Relaxed point defects in BiRb3Se3 (P213)

Each is one defect in a periodic cell, named by the atoms that it adds and removes. Nearby atoms may have rearranged, and its site needn't be the most stable one. Unless it was free, the lattice is the bulk crystal's, which may come from another functional.

Se in place of one Rb atom (Bi8Rb23Se25, charge -1), relaxed in r2SCAN+rVV10:
56
Lattice="10.0804 10.0804 0 10.0804 0 -10.0804 0 10.0804 -10.0804" pbc="T T T"
Rb 10.78 10.755 -19.42
Bi 17.253 18.059 -17.934
Se 16.499 15.461 -17.581
Bi 13.098 13.045 -17.273
Se 10.555 12.668 -16.432
Rb 10.936 9.344 -15.91
Se 14.544 15.961 -15.804
Rb 19.239 15.758 -15.563
Se 7.678 8.859 -15.485
Rb 14.488 9.443 -14.481
Se 12.364 16.514 -14.504
Rb 14.575 19.182 -14.479
Se 15.66 12.509 -13.673
Rb 12.081 13.306 -13.301
Bi 7.944 12.219 -12.955
Bi 18.148 12.17 -12.807
Se 11.48 9.715 -12.582
Se 8.694 14.771 -12.616
Se 8.921 4.605 -12.436
Bi 12.238 7.163 -12.293
Rb 8.186 8.16 -11.962
Bi 12.214 17.395 -11.944
Se 14.808 7.526 -11.577
Se 4.67 7.661 -11.276
Rb 15.817 14.608 -10.989
Rb 14.423 10.831 -10.809
Rb 4.287 10.92 -10.829
Rb 5.734 14.481 -10.719
Se 7.594 11.47 -10.406
Se 17.675 11.452 -10.256
Se 12.672 13.732 -9.774
Se 12.652 3.707 -9.748
Rb 10.737 10.739 -9.44
Rb 9.373 14.371 -9.32
Rb 9.362 4.264 -9.197
Se 9.71 7.603 -8.684
Se 9.684 17.646 -8.689
Rb 13.175 6.997 -8.518
Rb 3.203 6.854 -8.184
Bi 7.161 7.934 -7.917
Se 6.397 5.376 -7.636
Se 3.75 10.427 -7.544
Se 13.709 10.431 -7.496
Bi 12.972 12.984 -7.213
Rb 6.843 1.874 -6.852
Rb 6.896 11.931 -6.769
Se 10.421 12.675 -6.449
Rb 9.38 5.673 -5.699
Rb 10.842 9.37 -5.739
Se 7.547 8.645 -5.363
Se 2.448 6.403 -4.758
Rb 5.762 5.734 -4.33
Se 5.393 2.422 -3.657
Rb 1.905 3.18 -3.238
Se 11.458 9.824 -2.44
Rb 8.252 8.267 -1.805

Se in place of one Rb atom (Bi8Rb23Se25, charge -3), loosely relaxed in r2SCAN+rVV10:
56
Lattice="10.0804 10.0804 0 10.0804 0 -10.0804 0 10.0804 -10.0804" pbc="T T T"
Rb 10.727 10.659 -19.406
Bi 17.231 17.74 -18.666
Se 16.493 15.28 -17.676
Bi 12.964 12.963 -17.254
Se 10.398 12.695 -16.545
Se 17.259 18.894 -16.24
Rb 19.39 15.986 -15.805
Rb 10.499 9.409 -15.708
Se 12.596 16.582 -14.751
Rb 14.573 19.446 -14.374
Rb 16.044 16.044 -14.316
Rb 14.501 9.311 -14.228
Se 15.467 12.577 -13.639
Rb 12.01 13.418 -13.299
Se 8.688 7.948 -13.05
Bi 18.005 12.015 -12.893
Bi 7.944 11.94 -12.777
Se 8.711 4.447 -12.73
Se 11.723 10.189 -12.584
Se 8.736 14.532 -12.637
Bi 11.166 7.566 -12.338
Bi 12.104 17.344 -12.186
Se 4.517 7.483 -11.342
Se 15.306 7.583 -11.157
Rb 15.861 14.51 -10.752
Rb 4.303 10.761 -10.72
Rb 14.48 10.781 -10.678
Rb 5.705 14.416 -10.743
Se 17.714 11.487 -10.268
Se 7.516 11.477 -10.178
Se 12.634 3.561 -9.74
Se 12.667 13.734 -9.718
Rb 9.37 4.35 -9.418
Rb 10.7 10.695 -9.45
Rb 9.345 14.295 -9.334
Se 9.944 17.527 -8.949
Se 9.963 7.529 -8.5
Rb 13.388 6.854 -8.347
Rb 3.191 6.865 -8.092
Bi 7.37 7.942 -8.023
Se 6.479 5.443 -7.554
Se 3.595 10.391 -7.378
Se 13.652 10.508 -7.408
Bi 12.868 13.029 -7.149
Rb 6.777 1.966 -6.88
Rb 6.813 11.933 -6.753
Se 10.323 12.691 -6.405
Rb 10.852 9.407 -5.724
Rb 9.43 5.696 -5.607
Se 7.54 8.695 -5.444
Se 2.326 6.568 -4.554
Rb 5.707 5.785 -4.148
Se 5.416 2.408 -3.558
Rb 1.876 3.326 -3.212
Se 11.528 9.88 -2.47
Rb 8.403 8.25 -1.987

Se in place of one Rb atom (Bi8Rb23Se25, charge +2, atomic moments summing to 0.6 μB), loosely relaxed in r2SCAN+rVV10:
56
Lattice="10.0804 10.0804 0 10.0804 0 -10.0804 0 10.0804 -10.0804" pbc="T T T"
Se 9.689 10.6 -19.231
Bi 17.072 18.247 -17.89
Se 16.624 15.662 -17.735
Bi 12.741 12.85 -17.407
Se 10.06 12.217 -17.168
Rb 19.563 15.867 -15.855
Rb 10.886 9.289 -15.809
Se 7.543 8.759 -15.387
Se 12.549 16.466 -14.727
Rb 14.549 9.41 -14.438
Rb 15.863 15.827 -14.394
Rb 14.414 19.508 -14.364
Se 15.808 12.424 -13.569
Bi 18.41 12.301 -13.205
Rb 11.994 13.326 -13.114
Bi 7.877 12.16 -12.905
Se 8.815 4.762 -12.744
Se 8.76 14.687 -12.689
Se 11.538 9.83 -12.562
Bi 12.249 7.253 -12.269
Bi 12.21 17.265 -12.18
Rb 8.271 8.318 -11.865
Se 4.694 7.512 -11.476
Se 14.789 7.539 -11.479
Rb 15.853 14.482 -10.76
Rb 4.101 10.796 -10.745
Rb 14.388 10.782 -10.727
Rb 5.751 14.5 -10.742
Se 17.909 11.352 -10.521
Se 7.534 11.498 -10.344
Se 12.715 3.712 -9.763
Se 12.669 13.739 -9.643
Rb 9.42 4.372 -9.543
Rb 10.708 10.738 -9.385
Rb 9.366 14.409 -9.377
Se 9.597 18.18 -8.886
Se 9.835 7.559 -8.699
Rb 3.376 6.9 -8.246
Rb 13.272 6.874 -8.249
Bi 7.277 7.855 -7.985
Se 6.53 5.303 -7.628
Se 3.651 10.431 -7.459
Se 13.702 10.406 -7.465
Bi 12.932 12.954 -7.097
Rb 6.859 11.826 -6.927
Rb 6.663 1.912 -6.72
Se 10.353 12.634 -6.371
Rb 9.482 5.524 -5.801
Rb 10.845 9.297 -5.74
Se 7.569 8.621 -5.449
Se 2.536 6.477 -4.738
Rb 5.807 5.746 -4.335
Se 5.338 2.493 -3.552
Rb 1.988 3.28 -3.186
Se 11.356 9.708 -2.386
Rb 8.203 8.125 -2.072

Se in place of one Rb atom (Bi8Rb23Se25, charge -2, atomic moments summing to 0.6 μB), loosely relaxed in r2SCAN+rVV10:
56
Lattice="10.0804 10.0804 0 10.0804 0 -10.0804 0 10.0804 -10.0804" pbc="T T T"
Rb 10.755 10.676 -19.455
Bi 17.148 17.804 -18.579
Se 16.479 15.336 -17.671
Bi 12.973 12.939 -17.264
Se 10.415 12.692 -16.537
Se 7.402 8.796 -15.936
Rb 10.696 9.434 -15.812
Rb 19.402 15.904 -15.833
Se 12.611 16.58 -14.793
Rb 16.001 15.975 -14.295
Rb 14.615 19.448 -14.345
Rb 14.523 9.299 -14.208
Se 15.445 12.56 -13.636
Se 8.46 8.201 -13.353
Rb 11.987 13.422 -13.301
Bi 17.983 12.05 -12.878
Bi 7.946 11.992 -12.815
Se 8.728 4.461 -12.711
Se 8.715 14.594 -12.651
Se 11.708 10.148 -12.566
Bi 10.926 7.616 -12.445
Bi 12.135 17.326 -12.236
Se 4.523 7.46 -11.342
Se 15.503 7.6 -10.984
Rb 4.333 10.75 -10.732
Rb 14.479 10.794 -10.676
Rb 5.71 14.399 -10.731
Rb 15.859 14.499 -10.72
Se 17.713 11.481 -10.267
Se 7.543 11.47 -10.225
Se 12.64 3.565 -9.742
Se 12.678 13.713 -9.696
Rb 9.357 4.334 -9.391
Rb 10.711 10.707 -9.43
Rb 9.346 14.304 -9.356
Se 9.781 17.566 -8.939
Se 9.86 7.55 -8.591
Rb 13.302 6.832 -8.316
Rb 3.144 6.83 -8.119
Bi 7.292 7.923 -7.986
Se 6.423 5.419 -7.512
Se 3.636 10.366 -7.387
Se 13.704 10.434 -7.412
Bi 12.927 12.966 -7.144
Rb 6.831 1.944 -6.827
Rb 6.836 11.918 -6.765
Se 10.377 12.668 -6.405
Rb 10.842 9.381 -5.759
Rb 9.423 5.704 -5.639
Se 7.531 8.685 -5.418
Se 2.284 6.583 -4.472
Rb 5.713 5.794 -4.122
Se 5.407 2.438 -3.569
Rb 1.891 3.282 -3.206
Se 11.563 9.859 -2.509
Rb 8.495 8.252 -2.029

Rb in place of one Se atom (Bi8Rb25Se23, charge +1), relaxed in r2SCAN+rVV10:
56
Lattice="10.0804 10.0804 0 10.0804 0 -10.0804 0 10.0804 -10.0804" pbc="T T T"
Rb 10.783 10.779 -19.536
Bi 17.465 18.241 -18.156
Se 16.564 15.784 -17.727
Bi 13.046 13.034 -17.31
Rb 11.12 8.738 -16.079
Rb 19.464 15.756 -15.845
Se 7.793 9.078 -15.625
Rb 10.051 11.833 -15.259
Se 12.579 16.545 -14.782
Rb 14.541 19.467 -14.555
Rb 14.546 9.426 -14.477
Rb 15.873 15.876 -14.451
Se 15.512 12.583 -13.645
Rb 12.314 13.548 -13.002
Se 8.838 14.24 -12.972
Bi 18.047 12.282 -12.892
Se 11.489 9.793 -12.812
Bi 7.559 11.881 -12.806
Se 8.671 4.775 -12.658
Bi 12.245 7.212 -12.294
Bi 12.26 17.351 -12.238
Rb 8.287 8.224 -11.919
Se 4.752 7.569 -11.546
Se 14.769 7.555 -11.504
Rb 14.378 10.822 -10.803
Rb 4.169 10.809 -10.733
Rb 15.813 14.529 -10.691
Rb 5.571 14.448 -10.626
Se 17.68 11.552 -10.318
Se 7.41 11.452 -10.203
Se 12.512 3.662 -9.81
Se 12.633 13.788 -9.677
Rb 10.687 10.796 -9.584
Rb 9.261 14.386 -9.512
Rb 9.341 4.415 -9.415
Se 9.876 17.634 -8.884
Se 9.734 7.674 -8.716
Rb 3.378 6.855 -8.329
Rb 13.281 6.851 -8.273
Bi 7.204 7.985 -7.894
Se 13.552 10.436 -7.554
Se 6.539 5.395 -7.544
Se 3.545 10.366 -7.482
Bi 12.77 12.974 -7.128
Rb 6.384 1.975 -6.956
Rb 6.663 11.971 -6.839
Se 10.209 12.618 -6.536
Rb 9.508 5.797 -5.776
Rb 10.806 9.391 -5.811
Se 7.583 8.671 -5.338
Se 2.582 6.201 -4.662
Rb 5.888 5.72 -4.228
Se 5.138 2.499 -3.539
Rb 1.742 3.164 -3.155
Se 11.481 9.784 -2.532
Rb 8.27 8.373 -1.88

Rb in place of one Se atom (Bi8Rb25Se23, charge +3), relaxed in r2SCAN+rVV10:
56
Lattice="10.0804 10.0804 0 10.0804 0 -10.0804 0 10.0804 -10.0804" pbc="T T T"
Rb 10.748 10.733 -19.583
Bi 17.196 18.039 -18.069
Se 16.365 15.391 -17.636
Bi 13.624 13.947 -17.168
Se 13.125 11.327 -16.989
Rb 11.041 8.691 -16.128
Rb 19.435 15.659 -15.865
Se 7.676 8.898 -15.621
Rb 10.08 11.804 -15.264
Se 12.683 16.368 -14.935
Rb 14.523 9.474 -14.524
Rb 14.466 19.45 -14.521
Rb 16.009 15.986 -14.304
Se 15.602 12.631 -13.713
Rb 12.367 13.391 -13.022
Se 8.841 14.112 -13.008
Se 11.452 9.713 -12.852
Bi 18.108 12.29 -12.892
Bi 7.509 11.788 -12.793
Se 8.79 4.764 -12.645
Bi 12.275 7.156 -12.399
Bi 12.256 17.189 -12.311
Rb 8.317 8.19 -11.88
Se 14.804 7.583 -11.635
Se 4.659 7.567 -11.475
Rb 14.419 10.836 -10.84
Rb 5.703 14.536 -10.79
Rb 15.833 14.499 -10.72
Rb 4.098 10.841 -10.538
Se 17.711 11.562 -10.316
Se 7.361 11.39 -10.182
Se 12.63 13.748 -9.733
Rb 10.688 10.767 -9.623
Rb 9.274 14.281 -9.558
Se 12.652 4.035 -9.512
Rb 9.346 4.413 -9.432
Se 9.57 17.582 -8.873
Se 9.759 7.638 -8.712
Rb 13.24 7.278 -8.491
Rb 3.41 6.63 -8.295
Bi 7.223 7.91 -7.963
Se 6.596 5.321 -7.578
Se 13.597 10.459 -7.557
Bi 12.81 12.983 -7.175
Rb 6.416 1.954 -6.892
Rb 6.922 11.853 -6.774
Se 10.267 12.574 -6.56
Rb 10.81 9.351 -5.832
Rb 9.47 5.868 -5.695
Se 7.529 8.662 -5.42
Se 2.602 6.192 -4.793
Rb 5.886 5.667 -4.298
Se 5.079 2.443 -3.448
Rb 1.744 3.122 -3.317
Se 11.465 9.622 -2.524
Rb 8.175 8.404 -1.927

Rb in place of one Se atom (Bi8Rb25Se23, charge +2, atomic moments summing to 0.6 μB), relaxed in r2SCAN+rVV10:
56
Lattice="10.0804 10.0804 0 10.0804 0 -10.0804 0 10.0804 -10.0804" pbc="T T T"
Rb 10.681 10.799 -19.596
Bi 17.344 18.162 -18.13
Se 16.471 15.659 -17.689
Bi 13.402 13.474 -17.395
Se 13.111 10.843 -17.232
Rb 10.999 8.589 -16.034
Rb 19.42 15.664 -15.882
Se 7.714 9.003 -15.615
Rb 10.212 11.783 -15.307
Se 12.595 16.54 -14.714
Rb 14.518 9.442 -14.509
Rb 14.497 19.479 -14.491
Rb 15.911 15.986 -14.374
Se 15.535 12.622 -13.723
Rb 12.347 13.538 -12.99
Se 8.878 14.098 -13.042
Bi 18.053 12.301 -12.916
Se 11.474 9.696 -12.811
Bi 7.544 11.78 -12.824
Se 8.708 4.783 -12.674
Bi 12.298 7.138 -12.341
Bi 12.243 17.36 -12.174
Rb 8.305 8.194 -11.884
Se 14.823 7.568 -11.583
Se 4.716 7.616 -11.424
Rb 14.364 10.819 -10.836
Rb 5.701 14.503 -10.742
Rb 15.799 14.535 -10.723
Rb 4.127 10.834 -10.556
Se 17.634 11.592 -10.346
Se 7.401 11.422 -10.196
Se 12.581 3.835 -9.791
Se 12.638 13.746 -9.685
Rb 10.687 10.763 -9.602
Rb 9.28 14.35 -9.561
Rb 9.333 4.424 -9.461
Se 9.755 17.626 -8.887
Se 9.785 7.635 -8.698
Rb 13.29 7.08 -8.366
Rb 3.371 6.713 -8.269
Bi 7.241 7.922 -7.955
Se 6.594 5.338 -7.573
Se 13.566 10.41 -7.555
Bi 12.796 12.941 -7.138
Rb 6.391 1.946 -6.911
Rb 6.857 11.906 -6.808
Se 10.237 12.571 -6.555
Rb 10.811 9.363 -5.781
Rb 9.515 5.84 -5.72
Se 7.539 8.669 -5.406
Se 2.627 6.14 -4.725
Rb 5.922 5.678 -4.274
Se 5.125 2.472 -3.479
Rb 1.749 3.133 -3.238
Se 11.489 9.8 -2.501
Rb 8.228 8.438 -1.907

Rb in place of one Bi atom (Bi7Rb25Se24, charge -2), relaxed in r2SCAN+rVV10:
56
Lattice="10.0804 10.0804 0 10.0804 0 -10.0804 0 10.0804 -10.0804" pbc="T T T"
Rb 10.946 10.938 -19.306
Bi 17.233 17.944 -17.98
Se 16.487 15.374 -17.654
Rb 13.294 13.276 -16.97
Se 10.027 12.558 -16.189
Rb 10.891 9.351 -15.831
Rb 19.528 15.765 -15.764
Se 7.531 8.609 -15.444
Se 12.591 16.491 -14.881
Rb 14.433 9.357 -14.478
Rb 14.48 19.527 -14.477
Rb 15.88 15.88 -14.364
Se 15.371 12.595 -13.757
Rb 11.793 13.21 -13.283
Bi 8.049 12.353 -13.169
Bi 17.945 12.266 -13.02
Se 8.619 4.718 -12.632
Se 8.721 14.913 -12.613
Se 11.523 9.607 -12.507
Bi 12.26 17.223 -12.306
Bi 12.344 6.992 -12.113
Rb 8.303 8.291 -11.865
Se 4.713 7.52 -11.553
Se 14.906 7.545 -11.452
Rb 14.375 10.809 -10.866
Rb 4.33 10.883 -10.815
Rb 5.684 14.43 -10.805
Rb 15.774 14.477 -10.71
Se 7.653 11.517 -10.567
Se 17.708 11.484 -10.472
Se 12.557 3.983 -10.157
Se 12.605 13.693 -9.782
Rb 10.709 10.708 -9.453
Rb 9.302 14.372 -9.356
Rb 9.354 4.328 -9.274
Se 9.702 17.704 -8.677
Se 9.604 7.653 -8.647
Rb 13.202 6.89 -8.377
Rb 3.13 6.843 -8.274
Bi 6.987 8.05 -7.808
Se 6.274 5.457 -7.57
Se 4.01 9.997 -7.609
Se 13.697 10.404 -7.556
Bi 12.956 12.961 -7.221
Rb 6.858 1.807 -6.948
Rb 6.9 11.794 -6.949
Se 10.402 12.607 -6.469
Rb 10.814 9.301 -5.792
Rb 9.357 5.683 -5.736
Se 7.555 8.714 -5.248
Se 2.502 6.286 -4.626
Rb 5.804 5.808 -4.273
Se 5.456 2.504 -3.798
Rb 1.817 3.136 -3.237
Se 11.492 9.696 -2.455
Rb 8.285 8.279 -1.8

Rb in place of one Bi atom (Bi7Rb25Se24, charge -1, atomic moments summing to 0.6 μB), relaxed in r2SCAN+rVV10:
56
Lattice="10.0804 10.0804 0 10.0804 0 -10.0804 0 10.0804 -10.0804" pbc="T T T"
Rb 10.904 10.914 -19.347
Bi 17.245 17.942 -17.988
Se 16.488 15.372 -17.651
Rb 13.379 13.359 -16.893
Se 10.114 12.533 -16.249
Rb 10.874 9.299 -15.828
Rb 19.521 15.754 -15.765
Se 7.531 8.62 -15.454
Se 12.594 16.488 -14.881
Rb 14.431 9.371 -14.476
Rb 14.473 19.516 -14.491
Rb 15.891 15.89 -14.351
Se 15.37 12.596 -13.761
Rb 11.8 13.236 -13.241
Bi 8.005 12.344 -13.127
Bi 17.943 12.259 -13.01
Se 8.634 4.706 -12.624
Se 8.706 14.895 -12.617
Se 11.507 9.596 -12.508
Bi 12.252 17.227 -12.306
Bi 12.351 7.018 -12.155
Rb 8.275 8.272 -11.898
Se 4.701 7.525 -11.538
Se 14.899 7.546 -11.465
Rb 14.375 10.814 -10.862
Rb 4.33 10.872 -10.881
Rb 5.687 14.437 -10.794
Rb 15.761 14.473 -10.721
Se 7.643 11.504 -10.562
Se 17.697 11.48 -10.464
Se 12.538 3.971 -10.091
Se 12.604 13.696 -9.779
Rb 10.713 10.716 -9.45
Rb 9.311 14.378 -9.354
Rb 9.299 4.315 -9.276
Se 9.552 7.657 -8.66
Se 9.716 17.701 -8.677
Rb 13.254 6.948 -8.36
Rb 3.129 6.832 -8.294
Bi 6.988 8.019 -7.792
Se 6.284 5.438 -7.563
Se 4.02 10.06 -7.646
Se 13.696 10.404 -7.559
Bi 12.957 12.96 -7.221
Rb 6.859 1.779 -6.932
Rb 6.967 11.82 -6.918
Se 10.405 12.606 -6.468
Rb 10.815 9.308 -5.789
Rb 9.375 5.673 -5.737
Se 7.549 8.702 -5.254
Se 2.511 6.297 -4.654
Rb 5.804 5.802 -4.267
Se 5.431 2.504 -3.778
Rb 1.796 3.143 -3.25
Se 11.488 9.701 -2.463
Rb 8.286 8.276 -1.797

Bi in place of one Rb atom (Bi9Rb23Se24, charge +2), relaxed in r2SCAN+rVV10:
56
Lattice="10.0804 10.0804 0 10.0804 0 -10.0804 0 10.0804 -10.0804" pbc="T T T"
Rb 10.65 10.656 -19.59
Bi 16.938 17.896 -17.773
Bi 12.876 12.888 -17.363
Se 16.293 15.3 -17.247
Se 10.312 12.598 -16.63
Rb 19.614 15.766 -15.876
Rb 10.676 9.325 -15.836
Se 7.318 8.327 -15.166
Se 12.993 16.302 -14.937
Rb 14.496 9.557 -14.46
Rb 14.363 19.617 -14.473
Bi 15.866 15.874 -14.375
Se 15.297 13.003 -13.943
Rb 11.789 13.171 -13.357
Bi 17.897 12.469 -13.323
Bi 7.911 12.268 -12.915
Se 8.323 4.995 -12.845
Se 11.525 9.796 -12.581
Se 8.716 14.801 -12.589
Bi 12.262 7.243 -12.256
Bi 12.457 16.925 -12.336
Se 4.988 7.308 -11.835
Rb 8.373 8.37 -11.786
Se 14.795 7.564 -11.449
Se 17.732 11.53 -10.876
Rb 4.322 10.674 -10.837
Rb 14.383 10.862 -10.843
Rb 15.772 14.358 -10.622
Rb 5.7 14.494 -10.602
Se 7.576 11.523 -10.367
Se 12.595 3.53 -9.853
Se 12.591 13.775 -9.727
Rb 9.32 4.319 -9.49
Rb 10.748 10.746 -9.408
Rb 9.319 14.381 -9.293
Se 9.8 7.568 -8.636
Se 9.31 17.727 -8.623
Rb 13.171 6.798 -8.372
Rb 3.303 6.85 -8.193
Bi 7.249 7.905 -7.897
Se 3.525 10.321 -7.559
Se 13.779 10.449 -7.567
Se 6.504 5.362 -7.535
Bi 12.986 12.986 -7.187
Rb 6.799 11.792 -6.992
Rb 6.849 1.897 -6.76
Se 10.454 12.592 -6.379
Rb 10.87 9.316 -5.775
Rb 9.552 5.697 -5.666
Se 7.57 8.716 -5.366
Se 2.542 6.52 -4.726
Rb 5.82 5.823 -4.258
Se 5.362 2.54 -3.563
Rb 1.904 3.323 -3.234
Se 11.54 9.3 -2.424
Rb 8.208 8.197 -1.88

Bi in place of one Rb atom (Bi9Rb23Se24, charge +1, atomic moments summing to 0.7 μB), relaxed in r2SCAN+rVV10:
56
Lattice="10.0804 10.0804 0 10.0804 0 -10.0804 0 10.0804 -10.0804" pbc="T T T"
Rb 10.664 10.715 -19.562
Bi 17.304 18.321 -17.992
Bi 12.897 12.964 -17.308
Se 16.185 15.05 -17.224
Se 10.311 12.607 -16.593
Rb 19.599 15.711 -15.934
Rb 10.687 9.326 -15.836
Se 7.333 8.197 -15.304
Se 12.999 16.353 -14.872
Bi 15.848 15.689 -14.675
Rb 14.472 9.483 -14.471
Rb 14.472 19.578 -14.442
Se 15.245 12.849 -13.85
Rb 11.776 13.215 -13.312
Bi 17.861 12.361 -13.229
Se 8.423 4.849 -12.876
Bi 7.882 12.275 -12.916
Se 11.485 9.755 -12.577
Se 8.691 14.806 -12.569
Bi 12.443 17.116 -12.26
Bi 12.267 7.213 -12.249
Rb 8.278 8.278 -11.872
Se 4.838 7.547 -11.504
Se 14.808 7.578 -11.481
Rb 4.259 10.823 -10.802
Rb 14.342 10.877 -10.842
Se 17.665 11.517 -10.73
Rb 15.724 14.477 -10.734
Rb 5.705 14.519 -10.577
Se 7.553 11.487 -10.381
Se 12.588 3.638 -9.797
Se 12.558 13.763 -9.728
Rb 9.297 4.306 -9.485
Rb 10.723 10.719 -9.421
Rb 9.262 14.342 -9.264
Se 9.809 7.538 -8.671
Se 9.675 17.664 -8.678
Rb 13.358 6.878 -8.313
Rb 3.262 6.903 -8.223
Bi 7.265 7.887 -7.903
Se 6.483 5.358 -7.57
Se 3.537 10.396 -7.53
Se 13.764 10.436 -7.547
Bi 12.938 12.964 -7.193
Rb 6.809 11.699 -6.925
Rb 6.835 1.922 -6.83
Se 10.412 12.531 -6.399
Rb 10.9 9.267 -5.815
Rb 9.539 5.688 -5.671
Se 7.589 8.657 -5.353
Se 2.513 6.464 -4.717
Rb 5.805 5.812 -4.278
Se 5.341 2.557 -3.575
Rb 1.814 3.25 -3.221
Se 11.521 9.502 -2.506
Rb 8.271 8.213 -1.866
